Relaxed structures from a DFT study of ZnF2 adsorbed on Rh(111)

They can include metastable forms and reference structures, such as a clean host or a free molecule. Learned potentials proposed many of the starting structures, and made any amorphous part.

A slab (F2Rh64Zn), relaxed in rev-vdW-DF2 with the first 32 atoms held:
67
Lattice="10.7803 0 0 -5.3901 9.336 0 0 0 22.5" pbc="T T F"
Rh 0 1.556 6
Rh 2.695 1.556 6
Rh 5.39 1.556 6
Rh 8.085 1.556 6
Rh -1.347 3.89 6
Rh 1.347 3.89 6
Rh 4.043 3.89 6
Rh 6.738 3.89 6
Rh -2.695 6.224 6
Rh 0 6.224 6
Rh 2.695 6.224 6
Rh 5.39 6.224 6
Rh -4.043 8.558 6
Rh -1.348 8.558 6
Rh 1.348 8.558 6
Rh 4.043 8.558 6
Rh 1.347 0.778 8.2
Rh 4.043 0.778 8.2
Rh 6.738 0.778 8.2
Rh 9.433 0.778 8.2
Rh 0 3.112 8.2
Rh 2.695 3.112 8.2
Rh 5.39 3.112 8.2
Rh 8.085 3.112 8.2
Rh -1.347 5.446 8.2
Rh 1.347 5.446 8.2
Rh 4.043 5.446 8.2
Rh 6.738 5.446 8.2
Rh -2.695 7.78 8.2
Rh 0 7.78 8.2
Rh 2.695 7.78 8.2
Rh 5.39 7.78 8.2
Rh 2.694 0.003 10.366
Rh 10.771 0.003 10.366
Rh 1.342 2.343 10.372
Rh 4.039 2.334 10.367
Rh 6.732 2.334 10.364
Rh 9.426 2.335 10.367
Rh -0.004 4.668 10.359
Rh 2.687 4.668 10.358
Rh 5.384 4.671 10.365
Rh 8.08 4.67 10.365
Rh -1.353 7.008 10.358
Rh 1.342 7.008 10.383
Rh 4.037 7.008 10.358
Rh 6.732 7.005 10.367
Rh 0.005 9.331 10.389
Rh 2.677 9.33 10.39
Rh -0.006 1.561 12.532
Rh 2.684 1.563 12.532
Rh 5.376 1.574 12.53
Rh 8.082 1.57 12.527
Rh -1.356 3.895 12.536
Rh 1.339 3.895 12.546
Rh 4.032 3.894 12.533
Rh 6.73 3.895 12.528
Rh -2.703 6.226 12.53
Rh -0.036 6.218 12.522
Rh 2.718 6.212 12.524
Rh 5.384 6.227 12.531
Rh -4.051 8.563 12.529
Rh -1.375 8.562 12.529
Rh 4.054 8.561 12.529
Rh 1.341 8.568 12.601
Zn 1.342 6.378 14.723
F 1.319 8.408 14.674
F 1.336 5.526 16.286

A slab (F2Rh64Zn), relaxed in rev-vdW-DF2 with the first 32 atoms held:
67
Lattice="10.7803 0 0 -5.3901 9.336 0 0 0 22.5" pbc="T T F"
Rh 0 1.556 6
Rh 2.695 1.556 6
Rh 5.39 1.556 6
Rh 8.085 1.556 6
Rh -1.347 3.89 6
Rh 1.347 3.89 6
Rh 4.043 3.89 6
Rh 6.738 3.89 6
Rh -2.695 6.224 6
Rh 0 6.224 6
Rh 2.695 6.224 6
Rh 5.39 6.224 6
Rh -4.043 8.558 6
Rh -1.348 8.558 6
Rh 1.348 8.558 6
Rh 4.043 8.558 6
Rh 1.347 0.778 8.2
Rh 4.043 0.778 8.2
Rh 6.738 0.778 8.2
Rh 9.433 0.778 8.2
Rh 0 3.112 8.2
Rh 2.695 3.112 8.2
Rh 5.39 3.112 8.2
Rh 8.085 3.112 8.2
Rh -1.347 5.446 8.2
Rh 1.347 5.446 8.2
Rh 4.043 5.446 8.2
Rh 6.738 5.446 8.2
Rh -2.695 7.78 8.2
Rh 0 7.78 8.2
Rh 2.695 7.78 8.2
Rh 5.39 7.78 8.2
Rh 1.351 2.346 10.34
Rh 6.724 2.345 10.34
Rh 2.689 0.002 10.364
Rh 5.385 0.001 10.364
Rh 4.037 2.34 10.363
Rh 9.427 2.335 10.371
Rh -2.689 4.663 10.391
Rh -0.019 4.662 10.394
Rh 2.688 4.676 10.366
Rh 5.386 4.677 10.366
Rh -1.353 7.001 10.366
Rh 1.341 7.004 10.368
Rh 4.037 7.022 10.397
Rh 6.733 7.003 10.368
Rh 2.694 9.332 10.368
Rh 5.379 9.33 10.367
Rh 0.049 1.553 12.479
Rh 2.694 1.561 12.528
Rh 5.375 1.56 12.526
Rh 8.021 1.561 12.481
Rh 1.354 3.89 12.53
Rh 4.033 3.895 12.529
Rh 6.715 3.892 12.528
Rh -2.702 6.228 12.536
Rh -0.01 6.228 12.532
Rh 2.685 6.224 12.532
Rh 5.386 6.224 12.537
Rh -4.04 8.557 12.53
Rh -1.355 8.56 12.527
Rh 1.326 8.559 12.534
Rh -1.354 3.877 12.63
Rh 4.035 8.569 12.623
Zn 9.429 1.548 14.621
F -1.368 3.411 14.926
F 4.023 9.02 14.925

A slab (F2Rh64Zn), relaxed in rev-vdW-DF2 with the first 32 atoms held:
67
Lattice="10.7803 0 0 -5.3901 9.336 0 0 0 22.5" pbc="T T F"
Rh 0 1.556 6
Rh 2.695 1.556 6
Rh 5.39 1.556 6
Rh 8.085 1.556 6
Rh -1.347 3.89 6
Rh 1.347 3.89 6
Rh 4.043 3.89 6
Rh 6.738 3.89 6
Rh -2.695 6.224 6
Rh 0 6.224 6
Rh 2.695 6.224 6
Rh 5.39 6.224 6
Rh -4.043 8.558 6
Rh -1.348 8.558 6
Rh 1.348 8.558 6
Rh 4.043 8.558 6
Rh 1.347 0.778 8.2
Rh 4.043 0.778 8.2
Rh 6.738 0.778 8.2
Rh 9.433 0.778 8.2
Rh 0 3.112 8.2
Rh 2.695 3.112 8.2
Rh 5.39 3.112 8.2
Rh 8.085 3.112 8.2
Rh -1.347 5.446 8.2
Rh 1.347 5.446 8.2
Rh 4.043 5.446 8.2
Rh 6.738 5.446 8.2
Rh -2.695 7.78 8.2
Rh 0 7.78 8.2
Rh 2.695 7.78 8.2
Rh 5.39 7.78 8.2
Rh 2.691 0.001 10.36
Rh 8.079 0 10.413
Rh 10.766 0 10.376
Rh 1.338 2.332 10.363
Rh 4.044 2.332 10.364
Rh 6.73 2.333 10.357
Rh 9.431 2.334 10.357
Rh -0.006 4.669 10.364
Rh 2.69 4.672 10.361
Rh 5.386 4.67 10.364
Rh 8.081 4.669 10.362
Rh -1.351 7.003 10.361
Rh 1.345 7.014 10.38
Rh 4.035 7.014 10.379
Rh 6.731 7.004 10.362
Rh 0.005 9.335 10.376
Rh -0.001 1.57 12.527
Rh 2.685 1.562 12.528
Rh 5.374 1.575 12.53
Rh 8.077 1.62 12.533
Rh -1.354 3.895 12.531
Rh 1.343 3.888 12.528
Rh 4.033 3.89 12.528
Rh 6.729 3.896 12.529
Rh -2.7 6.224 12.525
Rh -0.014 6.21 12.525
Rh 2.691 6.201 12.521
Rh 5.393 6.205 12.527
Rh -4.028 8.564 12.523
Rh -1.374 8.562 12.523
Rh 1.292 8.533 12.584
Rh 4.09 8.529 12.587
Zn 8.078 0.37 14.643
F 1.152 8.524 14.768
F 4.21 8.51 14.775

A slab (F2Rh64Zn), relaxed in rev-vdW-DF2 with the first 32 atoms held:
67
Lattice="10.7803 0 0 -5.3901 9.336 0 0 0 22.5" pbc="T T F"
Rh 0 1.556 6
Rh 2.695 1.556 6
Rh 5.39 1.556 6
Rh 8.085 1.556 6
Rh -1.347 3.89 6
Rh 1.347 3.89 6
Rh 4.043 3.89 6
Rh 6.738 3.89 6
Rh -2.695 6.224 6
Rh 0 6.224 6
Rh 2.695 6.224 6
Rh 5.39 6.224 6
Rh -4.043 8.558 6
Rh -1.348 8.558 6
Rh 1.348 8.558 6
Rh 4.043 8.558 6
Rh 1.347 0.778 8.2
Rh 4.043 0.778 8.2
Rh 6.738 0.778 8.2
Rh 9.433 0.778 8.2
Rh 0 3.112 8.2
Rh 2.695 3.112 8.2
Rh 5.39 3.112 8.2
Rh 8.085 3.112 8.2
Rh -1.347 5.446 8.2
Rh 1.347 5.446 8.2
Rh 4.043 5.446 8.2
Rh 6.738 5.446 8.2
Rh -2.695 7.78 8.2
Rh 0 7.78 8.2
Rh 2.695 7.78 8.2
Rh 5.39 7.78 8.2
Rh -0.002 0.027 10.401
Rh 2.689 0.005 10.368
Rh 5.383 0.002 10.369
Rh 8.082 0.002 10.367
Rh -1.349 2.336 10.361
Rh 1.344 2.337 10.364
Rh 4.038 2.335 10.36
Rh 6.732 2.333 10.366
Rh -2.676 4.657 10.4
Rh -0.004 4.67 10.359
Rh 2.67 4.657 10.4
Rh 5.387 4.669 10.363
Rh -1.352 7.01 10.366
Rh 1.341 7.005 10.363
Rh 4.039 7.005 10.36
Rh 6.735 7 10.354
Rh 8.053 1.544 12.528
Rh 2.724 1.558 12.536
Rh 5.383 1.562 12.533
Rh -1.386 3.917 12.548
Rh 4.045 3.894 12.531
Rh 6.718 3.892 12.532
Rh -2.71 6.234 12.53
Rh 2.694 6.237 12.528
Rh 5.382 6.222 12.528
Rh -0.008 6.262 12.524
Rh -4.049 8.522 12.533
Rh 4.028 8.548 12.539
Rh -1.358 8.563 12.546
Rh 1.342 8.561 12.532
Rh -0.025 1.53 12.564
Rh 1.365 3.92 12.552
F -0.056 3.247 14.146
Zn 1.517 0.618 14.621
F 1.511 0.662 16.386

A slab (F2Rh64Zn), relaxed in rev-vdW-DF2 with the first 32 atoms held:
67
Lattice="10.7803 0 0 -5.3901 9.336 0 0 0 22.5" pbc="T T F"
Rh 0 1.556 6
Rh 2.695 1.556 6
Rh 5.39 1.556 6
Rh 8.085 1.556 6
Rh -1.347 3.89 6
Rh 1.347 3.89 6
Rh 4.043 3.89 6
Rh 6.738 3.89 6
Rh -2.695 6.224 6
Rh 0 6.224 6
Rh 2.695 6.224 6
Rh 5.39 6.224 6
Rh -4.043 8.558 6
Rh -1.348 8.558 6
Rh 1.348 8.558 6
Rh 4.043 8.558 6
Rh 1.347 0.778 8.2
Rh 4.043 0.778 8.2
Rh 6.738 0.778 8.2
Rh 9.433 0.778 8.2
Rh 0 3.112 8.2
Rh 2.695 3.112 8.2
Rh 5.39 3.112 8.2
Rh 8.085 3.112 8.2
Rh -1.347 5.446 8.2
Rh 1.347 5.446 8.2
Rh 4.043 5.446 8.2
Rh 6.738 5.446 8.2
Rh -2.695 7.78 8.2
Rh 0 7.78 8.2
Rh 2.695 7.78 8.2
Rh 5.39 7.78 8.2
Rh 2.688 0.018 10.39
Rh 5.382 0.005 10.365
Rh 8.079 0.004 10.365
Rh 10.778 0.002 10.359
Rh 1.342 2.337 10.38
Rh 4.024 2.331 10.39
Rh 6.729 2.337 10.367
Rh 9.427 2.34 10.36
Rh -2.696 4.668 10.372
Rh -0.009 4.671 10.36
Rh 2.692 4.67 10.358
Rh 5.383 4.668 10.365
Rh -4.046 7.008 10.365
Rh -1.355 7.008 10.367
Rh 1.341 7.006 10.365
Rh 4.037 7.006 10.367
Rh -0.037 1.542 12.523
Rh 5.397 1.561 12.532
Rh 8.076 1.562 12.532
Rh -1.358 3.897 12.548
Rh 1.342 3.93 12.521
Rh 4.041 3.907 12.526
Rh 6.73 3.896 12.533
Rh -2.704 6.228 12.533
Rh -0.009 6.23 12.532
Rh 2.688 6.232 12.531
Rh 5.383 6.228 12.53
Rh -4.058 8.551 12.526
Rh -1.348 8.55 12.531
Rh 1.341 8.562 12.529
Rh 4.033 8.561 12.531
Rh 2.692 1.558 12.604
F 2.514 1.659 14.671
Zn 0.751 2.684 14.717
F 0.039 3.121 16.288
